Relaxed crystal structures

BaLa2F8 (C2/m), relaxed in PBE0:
{"group": "C2/m", "cell": {"a": 7.367, "b": 11.036, "c": 4.466, "beta": 101.55}, "sites": [["Ba", "2a", 0, 0, 0], ["La", "4h", 0, 0.3226, 0.5], ["F", "4g", 0, 0.2456, 0], ["F", "4i", 0.3772, 0, 0.2106], ["F", "8j", 0.1865, 0.1372, 0.5653]]}

Ba3La8EuF32 (P1), relaxed in PBE0:
{"group": "P1", "cell": {"a": 9.223, "b": 7.355, "c": 9.637, "alpha": 83.4, "beta": 85.29, "gamma": 84.86}, "sites": [["Eu", "1a", 0.0115, -0.0096, 0.9923], ["Ba", "1a", 0.2392, 0.2531, 0.251], ["Ba", "1a", 0.5121, 0.4912, 0.4962], ["Ba", "1a", 0.7409, 0.7576, 0.7504], ["La", "1a", 0.6802, 0.0185, 0.3307], ["La", "1a", 0.0783, 0.7286, 0.4094], ["La", "1a", 0.9268, 0.2556, 0.5795], ["La", "1a", 0.3249, 0.9956, 0.6709], ["La", "1a", 0.1735, 0.5226, 0.8354], ["La", "1a", 0.5767, 0.2278, 0.9155], ["La", "1a", 0.425, 0.7551, 0.0765], ["La", "1a", 0.8273, 0.4916, 0.1679], ["F", "1a", 0.4822, 0.0517, 0.1724], ["F", "1a", 0.0572, 0.5433, 0.2301], ["F", "1a", 0.8708, 0.9024, 0.5088], ["F", "1a", 0.8873, 0.8472, 0.2251], ["F", "1a", 0.8391, 0.5359, 0.4322], ["F", "1a", 0.9168, 0.2152, 0.3141], ["F", "1a", 0.1865, 0.923, 0.215], ["F", "1a", 0.5628, 0.8291, 0.5249], ["F", "1a", 0.6993, 0.2017, 0.512], ["F", "1a", 0.2682, 0.6964, 0.5781], ["F", "1a", 0.1201, 0.2151, 0.7511], ["F", "1a", 0.1333, 0.0337, 0.4964], ["F", "1a", 0.11, 0.8498, 0.7734], ["F", "1a", 0.1387, 0.4058, 0.4774], ["F", "1a", 0.4161, 0.1585, 0.4565], ["F", "1a", 0.8407, 0.0883, 0.7976], ["F", "1a", 0.9812, 0.5518, 0.6742], ["F", "1a", 0.556, 1.0496, 0.7328], ["F", "1a", 0.369, 0.4118, 0.0147], ["F", "1a", 0.3825, 0.3476, 0.7378], ["F", "1a", 0.3381, 0.0376, -0.0655], ["F", "1a", 0.4158, 0.7172, 0.8142], ["F", "1a", 0.6936, 0.4166, 0.7205], ["F", "1a", 0.0594, 0.3173, 0.0235], ["F", "1a", 0.193, 0.7134, 0.0119], ["F", "1a", 0.776, 0.1883, 0.0741], ["F", "1a", 0.6212, 0.7128, 0.2489], ["F", "1a", 0.6357, 0.5316, 0.995], ["F", "1a", 0.6137, 0.3413, 0.2669], ["F", "1a", 0.637, 0.9038, 0.9768], ["F", "1a", 0.9195, 0.6609, 0.9559], ["F", "1a", 0.3332, 0.5977, 0.2939]]}

BaLa2F8 (P-1), no spin, relaxed in PBE0:
{"group": "P-1", "cell": {"a": 7.331, "b": 7.395, "c": 7.412, "alpha": 68.29, "beta": 77.69, "gamma": 61.19}, "sites": [["Ba", "2i", 0.0137, 0.2394, 0.2418], ["La", "2i", 0.3391, 0.6062, 0.2391], ["La", "2i", 0.3473, 0.0854, 0.7449], ["F", "2i", 0.0343, 0.6063, 0.1613], ["F", "2i", 0.0424, 0.1353, 0.6232], ["F", "2i", 0.1823, 0.9675, 0.0376], ["F", "2i", 0.3047, 0.4761, 0.5942], ["F", "2i", 0.3409, 0.8632, 0.3665], ["F", "2i", 0.3558, 0.6668, 0.8677], ["F", "2i", 0.3677, 0.2149, 0.3795], ["F", "2i", 0.4004, 0.2194, 0.9783]]}

Ba3La8BiF32 (P1), relaxed in PBE0:
{"group": "P1", "cell": {"a": 9.155, "b": 7.466, "c": 9.669, "alpha": 83.85, "beta": 84.73, "gamma": 84.55}, "sites": [["Bi", "1a", -0.0166, -0.0256, 0.9881], ["Ba", "1a", 0.2356, 0.2555, 0.2487], ["Ba", "1a", 0.5113, 0.4936, 0.4956], ["Ba", "1a", 0.7353, 0.7572, 0.75], ["La", "1a", 0.6755, 0.0203, 0.3399], ["La", "1a", 0.0784, 0.733, 0.4172], ["La", "1a", 0.9274, 0.2717, 0.5782], ["La", "1a", 0.3224, 1.0031, 0.6756], ["La", "1a", 0.1701, 0.5254, 0.8402], ["La", "1a", 0.5707, 0.2314, 0.9172], ["La", "1a", 0.4215, 0.7637, 0.0815], ["La", "1a", 0.8307, 0.484, 0.1652], ["F", "1a", 0.49, 0.0669, 0.1698], ["F", "1a", 0.052, 0.5585, 0.2356], ["F", "1a", 0.8644, 0.9032, 0.5117], ["F", "1a", 0.9015, 0.8771, 0.2331], ["F", "1a", 0.8313, 0.5415, 0.435], ["F", "1a", 0.9245, 0.2262, 0.319], ["F", "1a", 0.2215, 0.9087, 0.2415], ["F", "1a", 0.557, 0.8295, 0.5287], ["F", "1a", 0.7003, 0.2072, 0.515], ["F", "1a", 0.2664, 0.7053, 0.5857], ["F", "1a", 0.1219, 0.2345, 0.7457], ["F", "1a", 0.1286, 0.0399, 0.507], ["F", "1a", 0.097, 0.8645, 0.7832], ["F", "1a", 0.1425, 0.4118, 0.4742], ["F", "1a", 0.4182, 0.1566, 0.459], ["F", "1a", 0.845, 0.1016, 0.8006], ["F", "1a", 0.9855, 0.5686, 0.6632], ["F", "1a", 0.5575, 1.055, 0.7309], ["F", "1a", 0.3605, 0.4256, 0.0126], ["F", "1a", 0.3855, 0.3552, 0.7398], ["F", "1a", 0.3482, 0.0497, -0.064], ["F", "1a", 0.407, 0.7284, 0.8212], ["F", "1a", 0.6944, 0.4204, 0.7232], ["F", "1a", 0.0648, 0.3391, 0.0354], ["F", "1a", 0.1756, 0.7368, 0.0173], ["F", "1a", 0.7824, 0.1905, 0.0696], ["F", "1a", 0.6271, 0.723, 0.246], ["F", "1a", 0.6284, 0.5308, 1.0023], ["F", "1a", 0.6222, 0.3389, 0.271], ["F", "1a", 0.6341, 0.9067, 0.9734], ["F", "1a", 0.9154, 0.6156, 0.937], ["F", "1a", 0.3437, 0.5796, 0.2894]]}

Ba3La8AuF32 (P1), relaxed in PBE0:
{"group": "P1", "cell": {"a": 7.365, "b": 9.169, "c": 9.703, "alpha": 84.32, "beta": 83.98, "gamma": 84.15}, "sites": [["Au", "1a", 0.0041, 0.0203, 0.9749], ["Ba", "1a", 0.2296, 0.2563, 0.2477], ["Ba", "1a", 0.5068, 0.4907, 0.5018], ["Ba", "1a", 0.7436, 0.7633, 0.7519], ["La", "1a", 0.7329, 0.0753, 0.4175], ["La", "1a", -0.007, 0.69, 0.3188], ["La", "1a", 0.9835, 0.332, 0.654], ["La", "1a", 0.2707, 0.9176, 0.5806], ["La", "1a", 0.2323, 0.5828, 0.917], ["La", "1a", 0.5073, 0.1672, 0.8292], ["La", "1a", 0.4604, 0.8378, 0.1569], ["La", "1a", 0.7645, 0.428, 0.0877], ["F", "1a", 0.4356, 0.0183, 0.3339], ["F", "1a", -0.0546, 0.4536, 0.2677], ["F", "1a", 0.9581, 0.8723, 0.4952], ["F", "1a", 0.763, 0.8841, 0.2494], ["F", "1a", 0.8485, 0.582, 0.5401], ["F", "1a", 0.8914, 0.1774, 0.2068], ["F", "1a", 0.1438, 0.9075, 0.2346], ["F", "1a", 0.5911, 0.8578, 0.5244], ["F", "1a", 0.7924, 0.3015, 0.4825], ["F", "1a", 0.2958, 0.7295, 0.4202], ["F", "1a", 0.1415, 0.1125, 0.7772], ["F", "1a", 0.095, 0.1333, 0.4946], ["F", "1a", 0.0908, 0.7776, 0.7543], ["F", "1a", 0.1763, 0.4369, 0.4658], ["F", "1a", 0.4564, 0.1609, 0.5706], ["F", "1a", 0.7764, 0.0739, 0.6848], ["F", "1a", 0.9273, 0.5078, 0.8285], ["F", "1a", 0.438, 0.9368, 0.7724], ["F", "1a", 0.4754, 0.3692, -0.005], ["F", "1a", 0.2779, 0.3819, 0.7497], ["F", "1a", 0.36, 0.0851, 0.0492], ["F", "1a", 0.4207, 0.657, 0.7079], ["F", "1a", 0.6641, 0.3721, 0.7301], ["F", "1a", 0.0941, 0.3695, 0.0234], ["F", "1a", 0.2, 0.8465, -0.013], ["F", "1a", 0.8195, 0.2012, -0.0618], ["F", "1a", 0.6374, 0.6202, 0.2545], ["F", "1a", 0.546, 0.651, 0.982], ["F", "1a", 0.5645, 0.3139, 0.2803], ["F", "1a", 0.6703, 0.9394, 0.9684], ["F", "1a", 0.9352, 0.6522, 1.0537], ["F", "1a", 0.2649, 0.6103, 0.1711]]}

Ba3La8PtF32 (P1), relaxed in PBE0:
{"group": "P1", "cell": {"a": 7.397, "b": 9.272, "c": 9.604, "alpha": 84, "beta": 83.81, "gamma": 84.06}, "sites": [["Pt", "1a", -0.0221, 0.0277, 1.036], ["Ba", "1a", 0.2426, 0.2686, 0.2448], ["Ba", "1a", 0.4971, 0.4974, 0.5135], ["Ba", "1a", 0.7583, 0.7727, 0.7598], ["La", "1a", 0.725, 0.0745, 0.4253], ["La", "1a", -0.0116, 0.6727, 0.3176], ["La", "1a", 0.9724, 0.3317, 0.6555], ["La", "1a", 0.2521, 0.931, 0.5857], ["La", "1a", 0.2407, 0.577, 0.9118], ["La", "1a", 0.4806, 0.1564, 0.8315], ["La", "1a", 0.4739, 0.8345, 0.1668], ["La", "1a", 0.7627, 0.4305, 0.0748], ["F", "1a", 0.4133, 0.0154, 0.3398], ["F", "1a", -0.0612, 0.4399, 0.2634], ["F", "1a", 0.9602, 0.8739, 0.4816], ["F", "1a", 0.7494, 0.8734, 0.2666], ["F", "1a", 0.8361, 0.5816, 0.538], ["F", "1a", 0.9284, 0.1453, 0.2034], ["F", "1a", 0.1322, 0.8714, 0.1451], ["F", "1a", 0.573, 0.8649, 0.5371], ["F", "1a", 0.7764, 0.3043, 0.484], ["F", "1a", 0.2892, 0.7453, 0.3941], ["F", "1a", 0.1685, 0.136, 0.7416], ["F", "1a", 0.0734, 0.1374, 0.4822], ["F", "1a", 0.1289, 0.7146, 0.7028], ["F", "1a", 0.1668, 0.4478, 0.4611], ["F", "1a", 0.451, 0.1639, 0.5624], ["F", "1a", 0.7559, 0.0628, 0.6795], ["F", "1a", 0.8979, 0.5016, 0.8327], ["F", "1a", 0.4082, 0.9204, 0.7873], ["F", "1a", 0.4677, 0.3682, -0.0074], ["F", "1a", 0.2678, 0.3955, 0.7456], ["F", "1a", 0.3648, 0.0821, 0.0656], ["F", "1a", 0.4712, 0.632, 0.7324], ["F", "1a", 0.6535, 0.3482, 0.7342], ["F", "1a", 0.094, 0.3695, 0.0173], ["F", "1a", 0.0234, 0.9047, -0.1208], ["F", "1a", 0.8228, 0.1923, -0.0599], ["F", "1a", 0.6413, 0.6124, 0.2613], ["F", "1a", 0.5461, 0.65, 0.9955], ["F", "1a", 0.5891, 0.2914, 0.2654], ["F", "1a", 0.6383, 0.9353, 0.9658], ["F", "1a", 0.9364, 0.6466, 1.054], ["F", "1a", 0.2601, 0.5897, 0.1699]]}

Ba3La8CuF32 (Cm), relaxed in PBEsol:
{"group": "Cm", "cell": {"a": 12.734, "b": 10.688, "c": 10.183, "beta": 100.69}, "sites": [["Cu", "2a", 0.905, 0, -0.0186], ["Ba", "2a", 0.7516, 0, 0.2552], ["Ba", "2a", 0.4833, 0, 0.5236], ["Ba", "2a", 0.2344, 0, 0.753], ["La", "4b", 0.8862, 0.3155, 0.1203], ["La", "4b", 0.6268, 0.324, 0.3683], ["La", "4b", 0.3741, 0.3221, 0.6217], ["La", "4b", 0.1171, 0.3133, 0.8788], ["F", "4b", -0.0166, 0.1643, -0.0247], ["F", "4b", 0.7674, 0.2545, 0.2554], ["F", "4b", 0.4918, 0.2359, 0.4823], ["F", "4b", 0.2477, 0.2603, 0.7521], ["F", "2a", 0.1628, 0, 0.2536], ["F", "2a", 0.887, 0, 0.488], ["F", "2a", 0.6308, 0, 0.7473], ["F", "2a", 0.3952, 0, 0.9869], ["F", "2a", 0.8656, 0, 0.7607], ["F", "2a", 0.1084, 0, 0.505], ["F", "2a", 0.399, 0, 0.2602], ["F", "2a", 0.6105, 0, 0.0048], ["F", "4b", 0.952, 0.134, 0.2413], ["F", "4b", 0.7019, 0.1346, 0.4726], ["F", "4b", 0.4474, 0.1386, 0.7457], ["F", "4b", 0.2196, 0.1454, 0.9776], ["F", "4b", 0.0567, 0.1454, 0.7324], ["F", "4b", 0.2955, 0.1315, 0.5254], ["F", "4b", 0.5697, 0.1571, 0.2086], ["F", "4b", 0.798, 0.1191, 0.0154]]}

Ba3La8AuF32 (Cm), relaxed in PBEsol:
{"group": "Cm", "cell": {"a": 12.747, "b": 10.854, "c": 10.067, "beta": 101.91}, "sites": [["Au", "2a", 1.0016, 0, -0.001], ["Ba", "2a", 0.7577, 0, 0.2437], ["Ba", "2a", 0.5083, 0, 0.5043], ["Ba", "2a", 0.239, 0, 0.7496], ["La", "4b", 0.8742, 0.3198, 0.1212], ["La", "4b", 0.6193, 0.3196, 0.3693], ["La", "4b", 0.3767, 0.3178, 0.6285], ["La", "4b", 0.1253, 0.3192, 0.8777], ["F", "4b", -0.0029, 0.203, -0.0062], ["F", "4b", 0.75, 0.2551, 0.2528], ["F", "4b", 0.4884, 0.2366, 0.4865], ["F", "4b", 0.2653, 0.2529, 0.7707], ["F", "2a", 0.1058, 0, 0.1952], ["F", "2a", 0.8802, 0, 0.5009], ["F", "2a", 0.6483, 0, 0.7449], ["F", "2a", 0.3889, 0, 0.9865], ["F", "2a", 0.9005, 0, 0.8015], ["F", "2a", 0.1037, 0, 0.4931], ["F", "2a", 0.3641, 0, 0.2597], ["F", "2a", 0.6045, 0, 0.0067], ["F", "4b", 0.942, 0.1411, 0.2501], ["F", "4b", 0.6966, 0.1378, 0.4906], ["F", "4b", 0.4564, 0.1328, 0.7346], ["F", "4b", 0.2072, 0.1345, 0.9777], ["F", "4b", 0.0612, 0.1477, 0.7326], ["F", "4b", 0.2871, 0.1362, 0.5257], ["F", "4b", 0.5514, 0.1371, 0.2486], ["F", "4b", 0.786, 0.1347, 0.0298]]}

Ba3SrLa8F32 (P1), relaxed in PBE0:
{"group": "P1", "cell": {"a": 7.348, "b": 9.224, "c": 9.633, "alpha": 85.31, "beta": 83.39, "gamma": 84.84}, "sites": [["Sr", "1a", -0.012, 0.0103, 0.9927], ["Ba", "1a", 0.2517, 0.2391, 0.2511], ["Ba", "1a", 0.4899, 0.5119, 0.4963], ["Ba", "1a", 0.7563, 0.7409, 0.7503], ["La", "1a", 0.7276, 0.0784, 0.409], ["La", "1a", 0.0169, 0.6802, 0.3307], ["La", "1a", 0.9946, 0.3248, 0.6712], ["La", "1a", 0.2541, 0.9269, 0.5799], ["La", "1a", 0.2265, 0.5768, 0.9155], ["La", "1a", 0.5215, 0.1732, 0.8357], ["La", "1a", 0.49, 0.8274, 0.1679], ["La", "1a", 0.7536, 0.4251, 0.0762], ["F", "1a", 0.542, 0.0574, 0.2295], ["F", "1a", 0.0497, 0.4819, 0.1728], ["F", "1a", 0.9012, 0.8708, 0.5088], ["F", "1a", 0.8461, 0.8873, 0.2245], ["F", "1a", 0.8277, 0.5628, 0.5248], ["F", "1a", 0.923, 0.1845, 0.2138], ["F", "1a", 0.2138, 0.917, 0.3141], ["F", "1a", 0.5349, 0.8394, 0.432], ["F", "1a", 0.6951, 0.268, 0.5784], ["F", "1a", 0.2007, 0.6995, 0.5116], ["F", "1a", 0.2137, 0.1202, 0.7513], ["F", "1a", 0.0323, 0.1335, 0.4962], ["F", "1a", 0.0866, 0.8413, 0.7984], ["F", "1a", 0.1576, 0.4159, 0.4567], ["F", "1a", 0.4047, 0.1384, 0.4775], ["F", "1a", 0.8491, 0.1101, 0.7739], ["F", "1a", 1.0487, 0.5563, 0.7325], ["F", "1a", 0.5503, 0.9809, 0.6747], ["F", "1a", 0.4113, 0.369, 0.0152], ["F", "1a", 0.3466, 0.3825, 0.7381], ["F", "1a", 0.3143, 0.059, 0.0232], ["F", "1a", 0.415, 0.6937, 0.7204], ["F", "1a", 0.7159, 0.4164, 0.8141], ["F", "1a", 0.0367, 0.3391, -0.0656], ["F", "1a", 0.1861, 0.7767, 0.074], ["F", "1a", 0.7135, 0.1929, 0.0115], ["F", "1a", 0.711, 0.6213, 0.2489], ["F", "1a", 0.53, 0.6362, 0.9947], ["F", "1a", 0.598, 0.3327, 0.2942], ["F", "1a", 0.6609, 0.9197, 0.9564], ["F", "1a", 0.9024, 0.6372, 0.9769], ["F", "1a", 0.3397, 0.6134, 0.2665]]}

Ba3La8PdF32 (P1), relaxed in PBE0:
{"group": "P1", "cell": {"a": 9.19, "b": 7.398, "c": 9.74, "alpha": 83.4, "beta": 84.98, "gamma": 84.85}, "sites": [["Pd", "1a", 0.0242, -0.0378, 0.934], ["Ba", "1a", 0.2473, 0.227, 0.2498], ["Ba", "1a", 0.4932, 0.5075, 0.5], ["Ba", "1a", 0.766, 0.7405, 0.7548], ["La", "1a", 0.6943, -0.0011, 0.3169], ["La", "1a", 0.0789, 0.7282, 0.4244], ["La", "1a", 0.9146, 0.274, 0.586], ["La", "1a", 0.3434, 0.9802, 0.6551], ["La", "1a", 0.1884, 0.4874, 0.8259], ["La", "1a", 0.5936, 0.228, 0.9184], ["La", "1a", 0.4169, 0.7747, 0.0936], ["La", "1a", 0.8356, 0.4723, 0.1674], ["F", "1a", 0.4539, -0.0457, 0.2714], ["F", "1a", 0.0186, 0.4308, 0.3479], ["F", "1a", 0.8834, 0.9652, 0.4883], ["F", "1a", 0.8769, 0.7556, 0.2689], ["F", "1a", 0.8634, 0.5917, 0.5333], ["F", "1a", 0.9052, 0.1609, 0.2259], ["F", "1a", 0.182, 0.8879, 0.2128], ["F", "1a", 0.5872, 0.8524, 0.5407], ["F", "1a", 0.7338, 0.3062, 0.4177], ["F", "1a", 0.3047, 0.7986, 0.4819], ["F", "1a", 0.1402, 0.1467, 0.8126], ["F", "1a", 0.1364, 0.1021, 0.5165], ["F", "1a", 0.0798, 0.7636, 0.6854], ["F", "1a", 0.1709, 0.4533, 0.5756], ["F", "1a", 0.4384, 0.1791, 0.466], ["F", "1a", 0.7494, 0.0917, 0.7269], ["F", "1a", 0.9484, 0.4366, 0.7804], ["F", "1a", 0.5044, 0.9105, 0.8415], ["F", "1a", 0.3862, 0.4774, -0.0072], ["F", "1a", 0.4, 0.2727, 0.7458], ["F", "1a", 0.368, 0.1045, 0.0242], ["F", "1a", 0.3826, 0.6573, 0.7221], ["F", "1a", 0.6658, 0.4272, 0.7079], ["F", "1a", 0.0789, 0.4133, 0.0543], ["F", "1a", 0.2059, 0.7946, -0.0753], ["F", "1a", 0.856, 0.1418, -0.045], ["F", "1a", 0.6103, 0.636, 0.2503], ["F", "1a", 0.683, 0.5218, 0.9762], ["F", "1a", 0.6219, 0.2655, 0.1681], ["F", "1a", 0.6412, 0.9352, 1.0639], ["F", "1a", 0.915, 0.7411, 0.9924], ["F", "1a", 0.3091, 0.5601, 0.2843]]}

Ba3La8SbF32 (P1), relaxed in PBE0:
{"group": "P1", "cell": {"a": 9.16, "b": 7.447, "c": 9.664, "alpha": 84, "beta": 84.82, "gamma": 84.59}, "sites": [["Sb", "1a", -0.0089, -0.0266, 0.9674], ["Ba", "1a", 0.2343, 0.2539, 0.2442], ["Ba", "1a", 0.5107, 0.4952, 0.4901], ["Ba", "1a", 0.7328, 0.7514, 0.7466], ["La", "1a", 0.679, 0.0219, 0.3324], ["La", "1a", 0.0749, 0.7331, 0.413], ["La", "1a", 0.9275, 0.2676, 0.5721], ["La", "1a", 0.3279, 1.0043, 0.669], ["La", "1a", 0.1703, 0.5208, 0.8349], ["La", "1a", 0.5713, 0.2298, 0.9177], ["La", "1a", 0.4203, 0.7626, 0.0781], ["La", "1a", 0.8312, 0.4875, 0.16], ["F", "1a", 0.4896, 0.0686, 0.1653], ["F", "1a", 0.0542, 0.5562, 0.2298], ["F", "1a", 0.8662, 0.9101, 0.5156], ["F", "1a", 0.8943, 0.862, 0.2422], ["F", "1a", 0.8315, 0.5408, 0.4332], ["F", "1a", 0.9237, 0.2251, 0.3147], ["F", "1a", 0.2216, 0.9065, 0.2375], ["F", "1a", 0.5555, 0.8327, 0.5245], ["F", "1a", 0.6987, 0.2096, 0.5094], ["F", "1a", 0.2635, 0.7054, 0.5864], ["F", "1a", 0.1248, 0.234, 0.7376], ["F", "1a", 0.1318, 0.0385, 0.5021], ["F", "1a", 0.0891, 0.8711, 0.7814], ["F", "1a", 0.1396, 0.4112, 0.4692], ["F", "1a", 0.4173, 0.1609, 0.4553], ["F", "1a", 0.8545, 0.0916, 0.8034], ["F", "1a", 0.9855, 0.5673, 0.6599], ["F", "1a", 0.562, 1.0551, 0.7281], ["F", "1a", 0.3598, 0.4285, 0.0088], ["F", "1a", 0.3874, 0.354, 0.7356], ["F", "1a", 0.3492, 0.0503, -0.0691], ["F", "1a", 0.4082, 0.7292, 0.816], ["F", "1a", 0.7, 0.4109, 0.7226], ["F", "1a", 0.0665, 0.3398, 0.0294], ["F", "1a", 0.1736, 0.7433, 0.0076], ["F", "1a", 0.7807, 0.1928, 0.0662], ["F", "1a", 0.6225, 0.7226, 0.2429], ["F", "1a", 0.6281, 0.5319, 0.9972], ["F", "1a", 0.6228, 0.342, 0.266], ["F", "1a", 0.6341, 0.9041, 0.9705], ["F", "1a", 0.9157, 0.6161, 0.9311], ["F", "1a", 0.3429, 0.5775, 0.2855]]}

Ba3La8AgF32 (P1), relaxed in PBE0:
{"group": "P1", "cell": {"a": 7.336, "b": 9.367, "c": 9.607, "alpha": 86.08, "beta": 83.59, "gamma": 83.11}, "sites": [["Ag", "1a", 0.012, 0.0378, 0.9897], ["Ba", "1a", 0.2441, 0.2671, 0.2396], ["Ba", "1a", 0.5142, 0.4855, 0.5007], ["Ba", "1a", 0.7461, 0.7664, 0.739], ["La", "1a", 0.7483, 0.0758, 0.4144], ["La", "1a", 0.0104, 0.6784, 0.3279], ["La", "1a", 0.9951, 0.3225, 0.6567], ["La", "1a", 0.2556, 0.9051, 0.5865], ["La", "1a", 0.23, 0.5864, 0.9203], ["La", "1a", 0.5142, 0.174, 0.8206], ["La", "1a", 0.4998, 0.8555, 0.1438], ["La", "1a", 0.7597, 0.4476, 0.0756], ["F", "1a", 0.4956, 0.0526, 0.2879], ["F", "1a", -0.065, 0.4551, 0.2645], ["F", "1a", 0.9417, 0.8716, 0.504], ["F", "1a", 0.8012, 0.8736, 0.2469], ["F", "1a", 0.8436, 0.5815, 0.5347], ["F", "1a", 0.9506, 0.1276, 0.2002], ["F", "1a", 0.239, 0.8666, 0.3088], ["F", "1a", 0.5695, 0.8656, 0.5041], ["F", "1a", 0.8117, 0.2975, 0.4776], ["F", "1a", 0.2248, 0.6767, 0.5038], ["F", "1a", 0.1425, 0.1098, 0.7753], ["F", "1a", 0.1097, 0.1207, 0.4877], ["F", "1a", 0.0859, 0.7937, 0.7808], ["F", "1a", 0.183, 0.4125, 0.4639], ["F", "1a", 0.4744, 0.1756, 0.5649], ["F", "1a", 0.7876, 0.0798, 0.6788], ["F", "1a", 0.9346, 0.5185, 0.8206], ["F", "1a", 0.4458, 0.9433, 0.7673], ["F", "1a", 0.4729, 0.3773, -0.01], ["F", "1a", 0.284, 0.3831, 0.7494], ["F", "1a", 0.3568, 0.0896, 0.0351], ["F", "1a", 0.4283, 0.6593, 0.7178], ["F", "1a", 0.6732, 0.374, 0.7286], ["F", "1a", 0.0896, 0.3746, 0.0184], ["F", "1a", 0.194, 0.8531, 0.0312], ["F", "1a", 0.8249, 0.2161, -0.0613], ["F", "1a", 0.6209, 0.6327, 0.2551], ["F", "1a", 0.5535, 0.6593, 0.9787], ["F", "1a", 0.5942, 0.3236, 0.2654], ["F", "1a", 0.6967, 0.9529, 0.9562], ["F", "1a", 0.933, 0.6556, 1.0567], ["F", "1a", 0.2651, 0.5813, 0.174]]}

Ba3SrLa8F32 (Cm), no spin, relaxed in PBE0:
{"group": "Cm", "cell": {"a": 12.665, "b": 10.987, "c": 10.255, "beta": 100.81}, "sites": [["Sr", "2a", 1.0187, 0, 0.0227], ["Ba", "2a", 0.7432, 0, 0.2429], ["Ba", "2a", 0.5046, 0, 0.509], ["Ba", "2a", 0.2418, 0, 0.741], ["La", "4b", 0.875, 0.3204, 0.1217], ["La", "4b", 0.6251, 0.3216, 0.375], ["La", "4b", 0.3761, 0.3227, 0.6297], ["La", "4b", 0.1236, 0.3211, 0.8759], ["F", "4b", -0.0166, 0.2327, -0.0253], ["F", "4b", 0.7674, 0.2469, 0.2727], ["F", "4b", 0.4821, 0.2452, 0.4758], ["F", "4b", 0.2684, 0.246, 0.7784], ["F", "2a", 0.1485, 0, 0.2435], ["F", "2a", 0.8737, 0, 0.4913], ["F", "2a", 0.6502, 0, 0.7481], ["F", "2a", 0.3737, 0, 0.9847], ["F", "2a", 0.8887, 0, 0.7749], ["F", "2a", 0.1005, 0, 0.4995], ["F", "2a", 0.3771, 0, 0.2596], ["F", "2a", 0.5973, 0, 0.0021], ["F", "4b", 0.9644, 0.1319, 0.2133], ["F", "4b", 0.6921, 0.1402, 0.5006], ["F", "4b", 0.461, 0.1338, 0.7211], ["F", "4b", 0.1888, 0.1359, 0.9999], ["F", "4b", 0.0621, 0.1449, 0.7396], ["F", "4b", 0.2874, 0.1357, 0.5324], ["F", "4b", 0.5576, 0.1421, 0.2461], ["F", "4b", 0.7825, 0.1365, 0.0349]]}
